Relaxed crystal structures

Rb2CaCl4 (I4/mmm), relaxed in r2SCAN:
{"group": "I4/mmm", "cell": {"a": 5.327, "c": 16.529}, "sites": [["Rb", "4e", 0, 0, 0.3585], ["Ca", "2a", 0, 0, 0], ["Cl", "4c", 0, 0.5, 0], ["Cl", "4e", 0, 0, 0.1639]]}

Cs2MgCl4 (I4/mmm), relaxed in r2SCAN:
{"group": "I4/mmm", "cell": {"a": 5.104, "c": 16.959}, "sites": [["Cs", "4e", 0, 0, 0.3556], ["Mg", "2a", 0, 0, 0], ["Cl", "4c", 0, 0.5, 0], ["Cl", "4e", 0, 0, 0.1474]]}

Cs2MgCl4 (I4/mmm), relaxed in PBE0:
{"group": "I4/mmm", "cell": {"a": 5.117, "c": 16.98}, "sites": [["Cs", "4e", 0, 0, 0.3556], ["Mg", "2a", 0, 0, 0], ["Cl", "4c", 0, 0.5, 0], ["Cl", "4e", 0, 0, 0.1469]]}
